Relaxed structures: Fm-3m ThP(100) on Pnma NiSi(011)

8 cells of ThP(100) on 4 of NiSi(011), with [01-1] along [11-1]; the film is strained by −0.1% and −3.3% in the plane and +0.5% along its normal. The learned potential PET-MAD placed the film on the substrate, for up to three pairs of terminations. DFT then relaxed up to 6 Å on each side of the interface, with the rest of the substrate held and the rest of the film rigid, and the same atoms of each slab alone.

The interface (80 Ni, 32 P, 80 Si and 32 Th atoms), relaxed in r2SCAN+rVV10:
224
Lattice="5.109 6.486 0 -10.218 12.9721 0 0 0 38.4" pbc="T T F"
Si 0.875 1.439 7.241
Si -3.428 4.678 7.233
Si 1.681 4.678 7.233
Si -4.234 7.925 7.241
Si 0.875 7.925 7.241
Si -8.537 11.164 7.233
Si -3.428 11.164 7.233
Si -4.234 14.411 7.241
Ni -0.001 3.39 7.964
Ni -2.555 6.631 7.965
Ni 2.554 6.631 7.965
Ni -5.11 9.876 7.964
Ni -0.001 9.876 7.964
Ni -7.664 13.117 7.965
Ni -2.555 13.117 7.965
Ni -5.11 16.362 7.964
Ni 0.07 5.998 8.204
Ni -2.623 9.242 8.21
Ni 2.486 9.242 8.21
Ni -5.039 12.484 8.204
Ni 0.07 12.484 8.204
Ni -7.732 15.728 8.21
Ni -2.623 15.728 8.21
Ni -5.039 18.97 8.204
Si -0.932 1.446 8.886
Si -1.622 4.692 8.884
Si 3.487 4.692 8.884
Si -6.041 7.932 8.886
Si -0.932 7.932 8.886
Si -6.731 11.178 8.884
Si -1.622 11.178 8.884
Si -6.041 14.418 8.886
Si 0.937 2.918 9.949
Si -3.492 6.159 9.948
Si 1.617 6.159 9.948
Si -4.172 9.404 9.949
Si 0.937 9.404 9.949
Si -8.6 12.645 9.948
Si -3.492 12.645 9.948
Si -4.172 15.89 9.949
Ni -0.052 4.851 10.682
Ni -2.502 8.094 10.682
Ni 2.607 8.094 10.682
Ni -5.161 11.337 10.682
Ni -0.052 11.337 10.682
Ni -7.611 14.58 10.682
Ni -2.502 14.58 10.682
Ni -5.161 17.823 10.682
Ni 0.027 1.036 11.009
Ni -2.58 4.28 11.012
Ni 2.529 4.28 11.012
Ni -5.082 7.522 11.009
Ni 0.027 7.522 11.009
Ni -7.689 10.766 11.012
Ni -2.58 10.766 11.012
Ni -5.082 14.008 11.009
Si -0.921 2.966 11.793
Si -1.632 6.21 11.792
Si 3.477 6.21 11.792
Si -6.03 9.451 11.793
Si -0.921 9.451 11.793
Si -6.741 12.696 11.792
Si -1.632 12.696 11.792
Si -6.03 15.938 11.793
Si 0.914 4.574 12.735
Si -3.469 7.817 12.735
Si 1.64 7.817 12.735
Si -4.195 11.06 12.735
Si 0.914 11.06 12.735
Si -8.578 14.303 12.735
Si -3.469 14.303 12.735
Si -4.195 17.546 12.735
Ni -2.513 3.276 13.511
Ni -0.041 6.519 13.511
Ni 5.068 6.519 13.511
Ni -7.622 9.762 13.511
Ni -2.513 9.762 13.511
Ni -5.15 13.005 13.511
Ni -0.041 13.005 13.511
Ni -7.622 16.248 13.511
Ni 0.041 2.69 13.861
Ni -2.595 5.933 13.861
Ni 2.513 5.933 13.861
Ni -5.068 9.176 13.861
Ni 0.041 9.176 13.861
Ni -7.705 12.419 13.861
Ni -2.595 12.419 13.861
Ni -5.068 15.662 13.861
Si -0.914 4.635 14.637
Si -1.64 7.878 14.637
Si 3.469 7.878 14.637
Si -6.023 11.121 14.637
Si -0.914 11.121 14.637
Si -6.749 14.364 14.637
Si -1.64 14.364 14.637
Si -6.023 17.607 14.637
Si 1.648 3.035 15.584
Si -4.178 6.282 15.587
Si 0.925 6.267 15.593
Si -3.482 9.506 15.604
Si 1.633 9.508 15.589
Si -9.298 12.739 15.586
Si -4.173 12.752 15.578
Si -3.456 16.003 15.6
Ni -0.025 1.722 16.344
Ni -5.14 14.712 16.334
Ni -2.512 4.953 16.363
Ni 2.589 4.962 16.393
Ni -5.137 8.221 16.416
Ni -0.02 8.199 16.397
Ni -7.641 11.429 16.425
Ni -2.515 11.421 16.385
Ni 0.068 4.373 16.712
Ni -2.592 7.615 16.722
Ni 2.502 7.627 16.72
Ni 0.059 10.863 16.732
Ni -7.734 14.124 16.686
Ni -2.596 14.117 16.691
Ni -5.065 17.352 16.727
Ni -5.075 10.88 16.756
Si -6.045 12.85 17.349
Si -1.589 3.061 17.433
Si -0.921 6.3 17.441
Si 4.171 6.331 17.424
Si -0.905 12.814 17.4
Si -1.592 9.526 17.488
Si -6.722 16.045 17.497
Si -6.706 9.537 17.583
Si -4.168 14.4 18.446
Si 0.934 1.398 18.453
Si -3.414 4.533 18.472
Si 1.661 4.598 18.537
Si 0.938 7.815 18.526
Si -8.592 11.001 18.541
Si -3.468 10.951 18.489
Si -4.156 7.861 18.554
Ni -2.525 13.016 19.049
Ni -7.638 12.992 19.083
Ni -0.059 3.328 19.233
Ni -2.46 6.532 19.234
Ni -5.065 12.289 19.231
Ni 2.642 6.533 19.251
Ni -0.024 9.767 19.287
Ni 0.105 12.345 19.343
Ni -5.206 16.264 19.303
Ni 2.609 9.096 19.444
Ni -5.18 9.712 19.429
Ni -5.093 18.849 19.395
Ni -0.006 5.876 19.46
Ni -2.495 9.125 19.523
Ni -7.667 15.644 19.525
Ni -2.565 15.626 19.598
Si -1.694 11.248 20.106
Si -5.941 14.158 20.087
Si -0.688 1.373 20.229
Si -1.776 4.617 20.262
Si 3.423 4.658 20.343
Si -0.777 7.854 20.297
Si -6.761 11.274 20.306
Si -0.94 14.127 20.294
Th -3.713 12.79 21.978
Th -3.166 7.157 22.139
Th -9.283 11.903 22.107
Th 0.335 4.622 22.374
Th -0.484 10.329 22.445
P 0.432 1.768 22.466
P -2.625 4.34 22.45
P -0.237 7.467 22.517
Th 2.625 7.92 22.511
P -0.87 13.194 22.545
Th -6.853 15.218 22.538
P 3.168 5.118 22.595
Th -6.224 9.562 22.584
P -3.381 9.957 22.609
P -6.507 12.402 22.626
P -3.978 15.586 22.598
P 0.196 4.662 25.324
P -3.027 7.102 25.266
P -9.392 11.958 25.277
P -3.651 12.777 25.287
Th 0.46 1.805 25.415
Th -2.66 4.285 25.419
Th -0.163 7.498 25.447
P 2.712 7.921 25.394
P -6.199 9.53 25.447
Th -3.305 9.95 25.45
P -0.426 10.345 25.371
Th -0.783 13.183 25.433
P -6.87 15.207 25.424
Th 3.067 5.077 25.471
Th -6.522 12.367 25.456
Th -3.983 15.603 25.454
P 0.5 1.829 28.341
P -2.693 4.261 28.341
Th 0.182 4.667 28.33
P 3.054 5.072 28.341
Th -3.011 7.1 28.33
P -0.139 7.504 28.341
Th 2.737 7.91 28.33
Th -6.204 9.532 28.33
P -3.332 9.936 28.341
Th -0.456 10.343 28.33
Th -9.397 11.964 28.33
P -6.525 12.368 28.341
Th -3.649 12.775 28.33
P -0.777 13.179 28.341
Th -6.843 15.207 28.33
P -3.97 15.612 28.341
Th 0.5 1.822 31.138
Th -2.693 4.254 31.138
Th 3.054 5.065 31.138
Th -0.139 7.497 31.138
Th -3.332 9.93 31.138
Th -6.525 12.362 31.138
Th -0.777 13.173 31.138
Th -3.971 15.605 31.138
P 0.18 4.661 31.345
P -3.013 7.094 31.345
P 2.735 7.904 31.345
P -6.206 9.526 31.345
P -0.458 10.337 31.345
P -9.399 11.958 31.345
P -3.651 12.769 31.345
P -6.844 15.201 31.345

The strained slab of Fm-3m ThP(100) alone (32 P and 32 Th atoms), relaxed in r2SCAN+rVV10:
64
Lattice="5.109 6.486 0 -10.218 12.9721 0 0 0 22.4" pbc="T T F"
P 0.609 1.81 6.704
P -2.584 4.243 6.704
P 3.164 5.053 6.704
P -0.029 7.486 6.704
P -3.223 9.918 6.704
P -6.416 12.35 6.704
P -0.668 13.161 6.704
P -3.861 15.593 6.704
Th 0.29 4.648 6.939
Th -2.903 7.081 6.939
Th 2.845 7.891 6.939
Th -6.096 9.513 6.939
Th -0.349 10.324 6.939
Th -9.289 11.945 6.939
Th -3.542 12.756 6.939
Th -6.735 15.188 6.939
Th 0.61 1.813 9.745
Th -2.584 4.246 9.745
P 0.29 4.651 9.743
Th 3.164 5.056 9.745
P -2.903 7.083 9.743
Th -0.029 7.489 9.745
P 2.845 7.894 9.743
P -6.096 9.516 9.743
Th -3.222 9.921 9.745
P -0.348 10.326 9.743
P -9.289 11.948 9.743
Th -6.415 12.353 9.745
P -3.542 12.759 9.743
Th -0.668 13.164 9.745
P -6.735 15.191 9.743
Th -3.861 15.596 9.745
P 0.608 1.815 12.664
P -2.585 4.248 12.664
Th 0.291 4.654 12.653
P 3.163 5.059 12.664
Th -2.902 7.086 12.653
P -0.03 7.491 12.664
Th 2.845 7.897 12.653
Th -6.095 9.519 12.653
P -3.223 9.923 12.664
Th -0.348 10.329 12.653
Th -9.288 11.951 12.653
P -6.416 12.355 12.664
Th -3.541 12.762 12.653
P -0.669 13.166 12.664
Th -6.734 15.194 12.653
P -3.862 15.598 12.664
Th 0.608 1.809 15.461
Th -2.585 4.241 15.461
Th 3.163 5.052 15.461
Th -0.03 7.484 15.461
Th -3.223 9.916 15.461
Th -6.417 12.349 15.461
Th -0.669 13.159 15.461
Th -3.862 15.592 15.461
P 0.289 4.648 15.667
P -2.904 7.08 15.667
P 2.844 7.891 15.667
P -6.097 9.512 15.667
P -0.349 10.323 15.667
P -9.29 11.945 15.667
P -3.543 12.756 15.667
P -6.736 15.188 15.667
